Relaxed structures: I41/amd GdVO4(100) on P21/m V2O5(001)

1 cell of GdVO4(100) on 2 of V2O5(001), with [001] along [100]; the film is strained by −0.9% and −1.1% in the plane and +0.8% along its normal. The learned potential PET-MAD placed the film on the substrate, for up to three pairs of terminations. DFT then relaxed up to 6 Å on each side of the interface, with the rest of the substrate held and the rest of the film rigid, and the same atoms of each slab alone.

The interface (12 Gd, 108 O and 36 V atoms), relaxed in r2SCAN+rVV10:
156
Lattice="0 6.2482 0 -7.0981 0 0 0 0 56" pbc="T T F"
O -4.433 1.88 6.713
O -0.884 1.88 6.713
O -4.438 5.883 8.095
O -0.889 5.883 8.095
V -4.435 1.484 8.217
V -0.886 1.484 8.217
O -6.213 1.509 8.83
O -2.664 1.509 8.83
O -4.439 3.382 8.959
O -0.889 3.382 8.959
V -4.439 4.907 9.515
V -0.89 4.907 9.515
O -6.213 5.21 9.976
O -2.664 5.21 9.976
O -4.439 0.82 10.458
O -0.89 0.82 10.458
V -6.215 1.134 10.903
V -2.665 1.134 10.903
O -6.213 2.663 11.432
O -2.664 2.663 11.432
O -4.439 4.529 11.604
O -0.89 4.529 11.604
V -6.214 4.567 12.208
V -2.665 4.567 12.208
O -6.211 0.152 12.335
O -2.662 0.152 12.335
O -4.436 1.953 13.705
O -0.887 1.953 13.705
O -6.211 4.147 13.715
O -2.662 4.147 13.715
O -4.436 5.948 15.086
O -0.887 5.948 15.086
V -4.436 1.554 15.23
V -0.887 1.554 15.23
O -6.211 1.559 15.83
O -2.662 1.559 15.83
O -4.436 3.425 15.985
O -0.887 3.425 15.985
V -4.436 4.974 16.516
V -0.887 4.974 16.516
O -6.211 5.287 16.987
O -2.662 5.287 16.987
O -4.436 0.85 17.43
O -0.887 0.85 17.43
V -6.211 1.163 17.901
V -2.662 1.163 17.901
O -6.211 2.712 18.433
O -2.662 2.712 18.433
O -4.436 4.577 18.587
O -0.887 4.577 18.587
V -6.211 4.583 19.187
V -2.662 4.583 19.187
O -6.211 0.189 19.331
O -2.662 0.189 19.331
O -4.436 1.99 20.702
O -0.887 1.99 20.702
O -6.211 4.184 20.712
O -2.662 4.184 20.712
O -4.438 6.014 22.087
O -0.883 6.014 22.087
V -4.438 1.613 22.216
V -0.884 1.613 22.216
O -6.21 1.639 22.817
O -2.661 1.641 22.82
O -4.439 3.504 22.973
O -0.882 3.504 22.973
V -4.434 5.038 23.508
V -0.886 5.038 23.508
O -6.209 5.347 23.986
O -2.66 5.342 23.97
O -4.437 0.954 24.428
O -0.885 0.954 24.428
V -6.21 1.263 24.899
V -2.661 1.282 24.883
O -6.21 2.792 25.456
O -2.661 2.804 25.47
O -4.434 4.667 25.59
O -0.886 4.667 25.59
V -6.207 4.696 26.184
V -2.658 4.705 26.186
O -6.21 0.275 26.314
O -2.66 0.282 26.279
O -6.204 4.294 27.709
O -2.657 4.392 27.733
O -6.188 1.671 28.829
O -2.644 0.943 28.862
O -4.884 5.673 30.02
O -0.399 5.674 30.014
V -6.191 0.553 30.058
V -2.641 2.051 30.099
O -3.95 3.173 30.078
O -1.334 3.175 30.068
Gd -6.191 3.639 30.161
Gd -2.642 5.208 30.174
O -6.195 1.584 31.436
O -2.635 0.999 31.46
O -6.193 4.113 32.403
O -2.641 4.734 32.409
O -4.884 0.035 33.725
O -0.399 0.027 33.736
Gd -2.641 0.534 33.714
Gd -6.192 2.062 33.701
O -3.95 2.564 33.73
O -1.335 2.572 33.74
V -2.646 3.655 33.729
V -6.188 5.191 33.726
O -6.173 4.118 35.042
O -2.661 4.732 35.041
O -2.616 0.988 36.004
O -6.215 1.609 36.004
V -6.195 0.53 37.326
V -2.638 2.07 37.324
O -3.957 3.153 37.321
O -1.344 3.183 37.328
Gd -6.192 3.65 37.326
Gd -2.642 5.197 37.326
O -4.876 5.695 37.322
O -0.392 5.665 37.331
O -2.623 0.994 38.648
O -6.21 1.608 38.648
O -6.165 4.112 39.61
O -2.666 4.733 39.611
O -0.408 0.029 40.927
O -4.893 0.059 40.934
Gd -2.643 0.526 40.932
Gd -6.191 2.073 40.933
O -3.941 2.541 40.937
O -1.327 2.571 40.929
V -2.646 3.654 40.933
V -6.187 5.194 40.931
O -6.173 4.118 42.255
O -2.661 4.732 42.254
O -2.616 0.988 43.217
O -6.215 1.609 43.217
V -6.194 0.522 44.518
V -2.638 2.079 44.516
O -3.951 3.16 44.492
O -1.333 3.17 44.513
Gd -6.19 3.657 44.532
Gd -2.644 5.192 44.53
O -4.883 5.685 44.496
O -0.403 5.68 44.515
O -2.65 0.982 45.829
O -6.184 1.619 45.829
O -6.179 4.14 46.763
O -2.651 4.705 46.762
Gd -2.645 0.483 48.007
Gd -6.192 2.111 48.009
V -2.642 3.656 48.144
V -6.191 5.188 48.147
O -4.892 0.083 48.212
O -0.393 0.079 48.196
O -3.942 2.517 48.206
O -1.342 2.515 48.194
O -6.2 4.033 49.335
O -2.638 4.81 49.333

The strained slab of I41/amd GdVO4(100) alone (12 Gd, 48 O and 12 V atoms), relaxed in r2SCAN+rVV10:
72
Lattice="0 6.2482 0 -7.0981 0 0 0 0 33.6" pbc="T T F"
O -2.643 0.93 6.527
O -6.187 1.698 6.527
V -6.19 0.56 7.729
V -2.64 2.068 7.728
O -3.94 3.207 7.681
O -1.341 3.208 7.674
O -4.89 5.669 7.682
O -0.391 5.668 7.676
Gd -6.19 3.64 7.864
Gd -2.64 5.237 7.864
O -2.635 1.037 9.116
O -6.194 1.591 9.117
O -6.191 4.118 10.08
O -2.639 4.758 10.079
O -4.882 0.046 11.402
O -0.399 0.039 11.412
Gd -2.639 0.555 11.38
Gd -6.191 2.073 11.38
O -3.948 2.582 11.403
O -1.333 2.59 11.412
V -2.644 3.673 11.4
V -6.186 5.205 11.4
O -6.171 4.132 12.713
O -2.659 4.746 12.712
O -2.615 1.002 13.675
O -6.214 1.623 13.675
V -6.193 0.544 14.997
V -2.637 2.084 14.995
O -3.955 3.167 14.992
O -1.342 3.197 14.998
Gd -6.191 3.664 14.997
Gd -2.641 5.211 14.997
O -4.875 5.709 14.993
O -0.39 5.679 15.001
O -2.622 1.008 16.319
O -6.208 1.622 16.318
O -6.164 4.127 17.281
O -2.665 4.747 17.282
O -0.406 0.043 18.598
O -4.891 0.073 18.605
Gd -2.642 0.54 18.603
Gd -6.19 2.087 18.604
O -3.939 2.555 18.608
O -1.326 2.585 18.599
V -2.644 3.668 18.604
V -6.186 5.208 18.602
O -6.171 4.132 19.926
O -2.659 4.746 19.925
O -2.615 1.002 20.888
O -6.214 1.623 20.888
V -6.193 0.536 22.189
V -2.637 2.093 22.187
O -3.949 3.174 22.163
O -1.331 3.184 22.184
Gd -6.189 3.671 22.202
Gd -2.643 5.206 22.2
O -4.881 5.699 22.166
O -0.401 5.694 22.186
O -2.648 0.996 23.5
O -6.183 1.633 23.5
O -6.178 4.154 24.434
O -2.649 4.719 24.433
Gd -2.643 0.497 25.678
Gd -6.19 2.125 25.68
V -2.641 3.67 25.815
V -6.189 5.202 25.818
O -4.89 0.097 25.883
O -0.392 0.093 25.867
O -3.94 2.531 25.877
O -1.341 2.529 25.865
O -6.198 4.047 27.006
O -2.636 4.824 27.004
